Relaxed structures: Hf2NbAl

In Hf2NbAl, every Al atom was replaced by Ga, In, Sn or Tl. Each began in the structure of Hf2NbAl, and the atoms and the lattice relaxed within its symmetry.

Hf2NbAl (Cmcm), relaxed in r2SCAN+SOC:
{"group": "Cmcm", "cell": {"a": 6.354, "b": 9.923, "c": 4.885}, "sites": [["Al", "4c", 0, 0.1616, 0.25], ["Hf", "8g", 0.2403, 0.1012, 0.75], ["Nb", "4c", 0, 0.3592, 0.75]]}

Hf2NbAl (Cmcm), relaxed in HISS:
{"group": "Cmcm", "cell": {"a": 6.394, "b": 9.949, "c": 4.888}, "sites": [["Al", "4c", 0, 0.163, 0.25], ["Hf", "8g", 0.2404, 0.1001, 0.75], ["Nb", "4c", 0, 0.3591, 0.75]]}

Hf2NbGa (Cmcm), relaxed in PBEsol:
{"group": "Cmcm", "cell": {"a": 6.301, "b": 9.714, "c": 4.817}, "sites": [["Ga", "4c", 0, 0.1591, 0.25], ["Hf", "8g", 0.2398, 0.1044, 0.75], ["Nb", "4c", 0, 0.3641, 0.75]]}

Hf2NbGa (Cmcm), relaxed in r2SCAN+SOC:
{"group": "Cmcm", "cell": {"a": 6.368, "b": 9.771, "c": 4.858}, "sites": [["Ga", "4c", 0, 0.1596, 0.25], ["Hf", "8g", 0.2395, 0.1044, 0.75], ["Nb", "4c", 0, 0.3644, 0.75]]}

Hf2NbGa (Cmcm), relaxed in HSE06:
{"group": "Cmcm", "cell": {"a": 6.384, "b": 9.8, "c": 4.886}, "sites": [["Ga", "4c", 0, 0.1611, 0.25], ["Hf", "8g", 0.2401, 0.103, 0.75], ["Nb", "4c", 0, 0.364, 0.75]]}

Hf2NbGa (Cmcm), relaxed in HISS:
{"group": "Cmcm", "cell": {"a": 6.39, "b": 9.79, "c": 4.876}, "sites": [["Ga", "4c", 0, 0.1618, 0.25], ["Hf", "8g", 0.2395, 0.1029, 0.75], ["Nb", "4c", 0, 0.3639, 0.75]]}

Hf2NbIn (Cmcm), relaxed in PBEsol:
{"group": "Cmcm", "cell": {"a": 6.426, "b": 10.067, "c": 4.953}, "sites": [["Hf", "8g", 0.2483, 0.1007, 0.75], ["In", "4c", 0, 0.1577, 0.25], ["Nb", "4c", 0, 0.3635, 0.75]]}

Hf2NbIn (Cmcm), relaxed in r2SCAN+SOC:
{"group": "Cmcm", "cell": {"a": 6.502, "b": 10.147, "c": 4.991}, "sites": [["Hf", "8g", 0.2485, 0.101, 0.75], ["In", "4c", 0, 0.1576, 0.25], ["Nb", "4c", 0, 0.3635, 0.75]]}

Hf2NbIn (Cmcm), relaxed in HSE06:
{"group": "Cmcm", "cell": {"a": 6.515, "b": 10.188, "c": 5.001}, "sites": [["Hf", "8g", 0.249, 0.0996, 0.75], ["In", "4c", 0, 0.1591, 0.25], ["Nb", "4c", 0, 0.363, 0.75]]}

Hf2NbIn (Cmcm), relaxed in HISS:
{"group": "Cmcm", "cell": {"a": 6.52, "b": 10.186, "c": 4.989}, "sites": [["Hf", "8g", 0.2487, 0.0998, 0.75], ["In", "4c", 0, 0.1593, 0.25], ["Nb", "4c", 0, 0.3624, 0.75]]}

Hf2NbSn (Cmcm), relaxed in PBEsol:
{"group": "Cmcm", "cell": {"a": 6.459, "b": 10.041, "c": 4.93}, "sites": [["Hf", "8g", 0.2492, 0.1027, 0.75], ["Nb", "4c", 0, 0.3649, 0.75], ["Sn", "4c", 0, 0.1574, 0.25]]}

Hf2NbSn (Cmcm), relaxed in r2SCAN+SOC:
{"group": "Cmcm", "cell": {"a": 6.517, "b": 10.129, "c": 4.963}, "sites": [["Hf", "8g", 0.249, 0.1031, 0.75], ["Nb", "4c", 0, 0.3646, 0.75], ["Sn", "4c", 0, 0.1575, 0.25]]}

Hf2NbSn (Cmcm), relaxed in HSE06:
{"group": "Cmcm", "cell": {"a": 6.543, "b": 10.131, "c": 4.958}, "sites": [["Hf", "8g", 0.2495, 0.1034, 0.75], ["Nb", "4c", 0, 0.3642, 0.75], ["Sn", "4c", 0, 0.1578, 0.25]]}

Hf2NbSn (Cmcm), relaxed in HISS:
{"group": "Cmcm", "cell": {"a": 6.535, "b": 10.112, "c": 4.948}, "sites": [["Hf", "8g", 0.2485, 0.1035, 0.75], ["Nb", "4c", 0, 0.3637, 0.75], ["Sn", "4c", 0, 0.1583, 0.25]]}

Hf2NbTl (Cmcm), relaxed in PBEsol:
{"group": "Cmcm", "cell": {"a": 6.52, "b": 10.044, "c": 4.944}, "sites": [["Hf", "8g", 0.2472, 0.3954, 0.25], ["Nb", "4c", 0, 0.3678, 0.75], ["Tl", "4c", 0, 0.1524, 0.25]]}

Hf2NbTl (Cmcm), relaxed in r2SCAN+SOC:
{"group": "Cmcm", "cell": {"a": 6.58, "b": 10.102, "c": 4.977}, "sites": [["Hf", "8g", 0.2473, 0.3948, 0.25], ["Nb", "4c", 0, 0.3679, 0.75], ["Tl", "4c", 0, 0.1524, 0.25]]}

Hf2NbTl (Cmcm), relaxed in HSE06:
{"group": "Cmcm", "cell": {"a": 6.619, "b": 10.152, "c": 4.982}, "sites": [["Hf", "8g", 0.2456, 0.3953, 0.25], ["Nb", "4c", 0, 0.3679, 0.75], ["Tl", "4c", 0, 0.1533, 0.25]]}

Hf2NbTl (Cmcm), relaxed in HISS:
{"group": "Cmcm", "cell": {"a": 6.609, "b": 10.151, "c": 4.973}, "sites": [["Hf", "8g", 0.2462, 0.3952, 0.25], ["Nb", "4c", 0, 0.3673, 0.75], ["Tl", "4c", 0, 0.154, 0.25]]}

Hf2NbGa (Cmcm), held on the lattice of Hf2NbAl, relaxed in r2SCAN:
{"group": "Cmcm", "cell": {"a": 6.355, "b": 9.934, "c": 4.889}, "sites": [["Ga", "4c", 0, 0.1603, 0.25], ["Hf", "8g", 0.2404, 0.1034, 0.75], ["Nb", "4c", 0, 0.3632, 0.75]]}

Hf2NbGa (Cmcm), held on the lattice of Hf2NbAl, relaxed in PBEsol:
{"group": "Cmcm", "cell": {"a": 6.289, "b": 9.86, "c": 4.85}, "sites": [["Ga", "4c", 0, 0.1597, 0.25], ["Hf", "8g", 0.2406, 0.1036, 0.75], ["Nb", "4c", 0, 0.3631, 0.75]]}

Hf2NbGa (Cmcm), held on the lattice of Hf2NbAl, relaxed in r2SCAN+SOC:
{"group": "Cmcm", "cell": {"a": 6.354, "b": 9.923, "c": 4.885}, "sites": [["Ga", "4c", 0, 0.1601, 0.25], ["Hf", "8g", 0.2404, 0.1036, 0.75], ["Nb", "4c", 0, 0.3633, 0.75]]}

Hf2NbGa (Cmcm), held on the lattice of Hf2NbAl, relaxed in HSE06:
{"group": "Cmcm", "cell": {"a": 6.381, "b": 9.946, "c": 4.899}, "sites": [["Ga", "4c", 0, 0.1617, 0.25], ["Hf", "8g", 0.241, 0.1023, 0.75], ["Nb", "4c", 0, 0.3628, 0.75]]}

Hf2NbGa (Cmcm), held on the lattice of Hf2NbAl, relaxed in HISS:
{"group": "Cmcm", "cell": {"a": 6.394, "b": 9.95, "c": 4.888}, "sites": [["Ga", "4c", 0, 0.1624, 0.25], ["Hf", "8g", 0.2406, 0.1022, 0.75], ["Nb", "4c", 0, 0.3625, 0.75]]}
